Relaxed structures from a DFT study of these cases:
- Sb in place of one Co atom 0.7 Å below the Si-terminated CoSi2(111) surface
- Sb in place of one Co atom 3.8 Å below the Si-terminated CoSi2(111) surface

They can include metastable forms, forms that only their symmetry keeps from distorting, and reference structures, such as a clean host or a free molecule. Many lattices were held, and may come from another functional. Learned potentials proposed many of the starting structures, and made any amorphous part.

A slab (15 Co, 1 Sb and 32 Si atoms), relaxed in rev-vdW-DF2 with the first 12 atoms held:
48
Lattice="7.5604 0 0 -3.7802 6.5475 0 0 0 24.3" pbc="T T F"
Si 0 2.183 5.5
Si 3.78 2.183 5.5
Si -1.89 5.456 5.5
Si 1.89 5.456 5.5
Co 1.89 1.091 6.272
Co 5.67 1.091 6.272
Co 0 4.365 6.272
Co 3.78 4.365 6.272
Si 0 0 7.043
Si 3.78 0 7.043
Si -1.89 3.274 7.043
Si 1.89 3.274 7.043
Si 1.89 1.092 8.56
Si 5.67 1.091 8.562
Si 0 4.365 8.56
Si 3.78 4.365 8.56
Co -1.89 3.28 9.363
Co 1.89 3.274 9.385
Co -3.775 6.545 9.363
Co -0.005 6.545 9.363
Si -0.005 2.18 10.136
Si 3.786 2.18 10.136
Si -1.89 5.456 10.132
Si 1.89 5.463 10.136
Si -0.001 0.001 11.662
Si 3.781 0.001 11.662
Si -1.89 3.273 11.662
Si 1.89 3.275 11.696
Co -0.015 2.175 12.452
Co 3.794 2.175 12.452
Co -1.89 5.457 12.467
Co 1.89 5.474 12.452
Si 1.89 1.105 13.196
Si 0.011 4.359 13.196
Si 3.769 4.36 13.196
Si 5.67 1.093 13.26
Si -0.023 2.17 14.748
Si 3.803 2.171 14.748
Si 1.89 5.484 14.748
Si -1.89 5.458 14.789
Co 1.89 1.091 15.506
Co -0.002 4.367 15.506
Co 3.782 4.367 15.506
Si 1.89 3.275 16.143
Si 3.794 0.009 16.213
Si 7.548 0.008 16.213
Si 5.67 3.259 16.213
Sb 5.672 1.092 17.802

A slab (15 Co, 1 Sb and 32 Si atoms), relaxed in rev-vdW-DF2 with the first 12 atoms held:
48
Lattice="7.5604 0 0 -3.7802 6.5475 0 0 0 24.3" pbc="T T F"
Si 0 2.183 5.5
Si 3.78 2.183 5.5
Si -1.89 5.456 5.5
Si 1.89 5.456 5.5
Co 1.89 1.091 6.272
Co 5.67 1.091 6.272
Co 0 4.365 6.272
Co 3.78 4.365 6.272
Si 0 0 7.043
Si 3.78 0 7.043
Si -1.89 3.274 7.043
Si 1.89 3.274 7.043
Si 1.89 1.091 8.54
Si 5.67 1.112 8.537
Si -0.018 4.355 8.537
Si 3.798 4.355 8.537
Co 0.009 0.005 9.408
Co 3.771 0.005 9.408
Co -1.89 3.274 9.414
Co 1.89 3.263 9.408
Si 1.89 5.456 9.944
Si -0.032 2.201 10.231
Si 3.812 2.201 10.231
Si -1.89 5.42 10.231
Si 0.221 0.127 11.666
Si 3.559 0.128 11.666
Si 1.89 3.019 11.666
Si -1.89 3.274 11.724
Co 0 2.183 12.659
Co 3.78 2.183 12.659
Co -1.89 5.456 12.659
Sb 1.89 5.457 12.726
Si 1.89 1.091 13.561
Si 5.67 1.382 13.649
Si -0.251 4.22 13.649
Si 4.032 4.22 13.649
Si 0.032 2.164 15.096
Si 3.748 2.164 15.095
Si -1.89 5.493 15.095
Si 1.89 5.457 15.573
Co 1.89 1.091 15.876
Co 5.67 1.119 15.897
Co -0.024 4.351 15.897
Co 3.804 4.351 15.897
Si 0.045 0.026 16.615
Si 3.735 0.026 16.615
Si 1.89 3.222 16.614
Si -1.89 3.274 16.621

A slab (15 Co, 1 Sb and 32 Si atoms), relaxed in rev-vdW-DF2 with the first 12 atoms held:
48
Lattice="7.5604 0 0 -3.7802 6.5475 0 0 0 24.3" pbc="T T F"
Si 0 2.183 5.5
Si 3.78 2.183 5.5
Si -1.89 5.456 5.5
Si 1.89 5.456 5.5
Co 1.89 1.091 6.272
Co 5.67 1.091 6.272
Co 0 4.365 6.272
Co 3.78 4.365 6.272
Si 0 0 7.043
Si 3.78 0 7.043
Si -1.89 3.274 7.043
Si 1.89 3.274 7.043
Si 5.67 1.083 8.545
Si 0.007 4.369 8.545
Si 3.773 4.369 8.545
Si 1.89 1.091 8.578
Co -1.89 3.274 9.327
Co 1.89 3.301 9.389
Co 0.023 6.534 9.388
Co 3.756 6.534 9.388
Si 0 2.183 10.112
Si 3.78 2.182 10.112
Si -1.89 5.456 10.112
Si 1.89 5.456 10.233
Si 5.67 3.273 11.565
Si 0.012 0.007 11.667
Si 3.767 0.007 11.667
Si 1.89 3.259 11.667
Co 0.01 2.176 12.453
Co 3.769 2.176 12.453
Co -1.891 5.468 12.453
Si 5.67 1.3 13.221
Si -0.182 4.26 13.221
Si 3.961 4.26 13.221
Si 1.89 1.091 13.265
Sb 1.89 5.456 14.245
Si 0.009 2.177 14.804
Si 3.77 2.176 14.804
Si -1.891 5.467 14.804
Co 1.889 1.091 15.604
Co 5.67 1.072 15.583
Co 0.015 4.374 15.583
Co 3.763 4.374 15.583
Si 5.67 3.273 16.207
Si 0.074 0.043 16.255
Si 3.705 0.043 16.255
Si 1.889 3.187 16.255
Si 1.888 5.456 17.352
